Relaxed structures: P21/m Nb2Se3(10-1) on Ibam Ba2ZnBi2(010)

3 cells of Nb2Se3(10-1) on 2 of Ba2ZnBi2(010), with [010] along [101]; the film is strained by +2.7% and −2.2% in the plane and +0.0% along its normal. The learned potential PET-MAD placed the film on the substrate, for up to three pairs of terminations. DFT then relaxed up to 6 Å on each side of the interface, with the rest of the substrate held and the rest of the film rigid, and the same atoms of each slab alone.

The interface (32 Ba, 32 Bi, 24 Nb, 36 Se and 16 Zn atoms), relaxed in r2SCAN+rVV10:
140
Lattice="7.094 7.3039 0 -7.094 7.3039 0 0 0 51.2" pbc="T T F"
Ba 0.004 1.566 6.785
Ba -3.549 5.75 6.782
Ba 3.545 5.75 6.782
Ba 0.004 8.87 6.785
Bi -0.001 5.175 7.038
Bi -3.544 9.451 7.037
Bi 3.55 9.451 7.037
Bi -0.001 12.478 7.038
Zn -1.774 3.657 8.693
Zn 1.774 3.661 8.695
Zn -1.774 10.961 8.693
Zn 1.774 10.964 8.695
Bi 0.003 2.123 10.29
Bi -3.546 5.183 10.291
Bi 3.547 5.183 10.291
Bi 0.003 9.427 10.29
Ba 0 5.791 10.645
Ba -3.547 8.817 10.645
Ba 3.547 8.817 10.645
Ba 0 13.095 10.645
Ba 0 2.139 13.943
Ba -3.547 5.165 13.943
Ba 3.547 5.165 13.943
Ba 0 9.443 13.943
Bi 0 5.776 14.268
Bi -3.547 8.831 14.268
Bi 3.547 8.831 14.268
Bi 0 13.08 14.268
Zn -5.321 7.304 15.891
Zn -1.774 7.304 15.891
Zn 1.774 7.304 15.891
Zn 5.321 7.304 15.891
Bi 0 1.528 17.514
Bi -3.547 5.776 17.514
Bi 3.547 5.776 17.514
Bi 0 8.831 17.514
Ba 0 5.165 17.839
Ba -3.547 9.443 17.839
Ba 3.547 9.443 17.839
Ba 0 12.469 17.839
Ba 0 1.513 21.137
Ba -3.547 5.791 21.137
Ba 3.547 5.791 21.137
Ba 0 8.817 21.137
Bi 0 5.179 21.462
Bi -3.547 9.428 21.462
Bi 3.547 9.428 21.462
Bi 0 12.483 21.462
Zn -1.774 3.652 23.085
Zn 1.774 3.652 23.085
Zn -1.774 10.956 23.085
Zn 1.774 10.956 23.085
Bi 0 2.124 24.708
Bi -3.547 5.179 24.708
Bi 3.547 5.179 24.708
Bi 0 9.428 24.708
Ba 0 5.791 25.032
Ba -3.547 8.817 25.032
Ba 3.547 8.817 25.032
Ba 0 13.095 25.032
Ba 0.05 2.125 28.233
Ba 3.523 5.149 28.273
Ba -3.496 5.154 28.369
Ba -0.013 9.454 28.378
Bi -0.001 5.789 28.646
Bi 3.532 8.813 28.644
Bi -3.512 8.84 28.674
Bi 0.07 13.037 28.667
Zn 5.356 7.252 30.15
Zn -5.232 7.28 30.297
Zn 1.711 7.321 30.333
Zn -1.765 7.334 30.38
Bi -0.002 1.514 31.652
Bi 3.57 5.755 31.74
Bi -3.486 5.787 31.995
Bi -0.028 8.855 32.011
Ba 0.001 5.025 32.185
Ba 3.674 9.307 32.253
Ba -3.608 9.462 32.404
Ba -0.016 12.668 32.48
Se 0.973 2.46 34.865
Se 5.707 7.337 34.871
Se -2.456 3.556 34.986
Se 3.337 4.827 35.006
Se 2.279 8.463 35.03
Se -0.078 6.017 35.127
Se -5.192 6.279 35.374
Se -2.81 8.675 35.401
Se -0.45 11.146 35.379
Nb -2.663 6.135 35.748
Nb -0.272 8.605 35.759
Nb 2.089 11.046 35.826
Nb -0.353 3.732 36.644
Nb 2.117 6.339 36.643
Nb 4.395 8.662 36.617
Nb 0.322 0.809 36.745
Nb 5.015 5.706 36.729
Nb 2.551 3.03 36.816
Nb -4.517 5.648 37.851
Nb -2.138 8.083 37.851
Nb 0.215 10.54 37.864
Se -1.968 5.525 38.132
Se 0.406 7.987 38.15
Se 2.764 10.406 38.182
Se -1.06 2.116 38.442
Se 1.324 4.58 38.389
Se 3.713 7.023 38.455
Se -4.762 8.299 38.54
Se -2.394 10.736 38.51
Se -0.037 13.194 38.52
Se -4.418 5.539 40.842
Se -2.054 7.974 40.842
Se 0.311 10.409 40.842
Se -1.071 4.416 40.992
Se 1.293 6.851 40.992
Se 3.658 9.286 40.992
Se -0.148 1.038 41.205
Se 2.216 3.472 41.205
Se 4.581 5.907 41.205
Nb -4.68 8.21 41.469
Nb -2.316 10.645 41.469
Nb 0.049 13.08 41.469
Nb -2.358 5.83 42.647
Nb 0.006 8.265 42.647
Nb 2.371 10.7 42.647
Nb -1.86 2.805 42.807
Nb 0.505 5.239 42.807
Nb 2.87 7.674 42.807
Nb -6.592 7.732 43.528
Nb -4.227 10.167 43.528
Nb -1.862 12.602 43.528
Se -4.073 7.639 43.972
Se -1.709 10.073 43.972
Se 0.656 12.508 43.972
Se 0.344 2.988 44.353
Se 2.709 5.423 44.353
Se 5.074 7.858 44.353
Se -3.128 4.214 44.502
Se -0.763 6.649 44.502
Se 1.602 9.084 44.502

The strained slab of P21/m Nb2Se3(10-1) alone (24 Nb and 36 Se atoms), relaxed in r2SCAN+rVV10:
60
Lattice="7.094 7.3039 0 -7.094 7.3039 0 0 0 23.04" pbc="T T F"
Se 0.958 2.414 6.713
Se 5.774 7.354 6.693
Se -2.443 3.572 6.793
Se 2.293 8.46 6.807
Se 3.386 4.796 6.898
Se -0.058 6.02 6.864
Se -2.749 8.638 7.246
Se -5.097 6.244 7.255
Se -0.377 11.131 7.254
Nb -2.567 6.095 7.685
Nb -0.22 8.575 7.691
Nb 2.151 11.015 7.69
Nb 2.135 6.361 8.439
Nb 4.416 8.662 8.416
Nb -0.346 3.725 8.465
Nb 5.132 5.749 8.528
Nb 0.363 0.754 8.625
Nb 2.556 2.925 8.618
Nb -4.477 5.634 9.74
Nb -2.112 8.084 9.747
Nb 0.241 10.535 9.75
Se 2.797 10.385 10.049
Se -1.921 5.509 10.051
Se 0.441 7.971 10.05
Se 1.377 4.56 10.157
Se 3.749 7.022 10.25
Se -1.047 2.112 10.268
Se -4.739 8.284 10.414
Se -2.367 10.719 10.359
Se -0.016 13.188 10.379
Se -4.404 5.535 12.697
Se -2.04 7.969 12.697
Se 0.325 10.404 12.697
Se -1.058 4.412 12.847
Se 1.307 6.846 12.847
Se 3.672 9.281 12.847
Se -0.135 1.033 13.059
Se 2.23 3.467 13.059
Se 4.595 5.902 13.059
Nb -4.667 8.206 13.323
Nb -2.302 10.64 13.323
Nb 0.063 13.075 13.323
Nb -2.345 5.826 14.501
Nb 0.02 8.26 14.501
Nb 2.385 10.695 14.501
Nb -1.846 2.8 14.661
Nb 0.519 5.235 14.661
Nb 2.883 7.669 14.661
Nb -6.578 7.728 15.382
Nb -4.213 10.162 15.382
Nb -1.849 12.597 15.382
Se -4.06 7.634 15.826
Se -1.695 10.069 15.826
Se 0.67 12.503 15.826
Se 0.358 2.984 16.207
Se 2.723 5.418 16.207
Se 5.087 7.853 16.207
Se -3.114 4.21 16.356
Se -0.749 6.644 16.356
Se 1.615 9.079 16.356
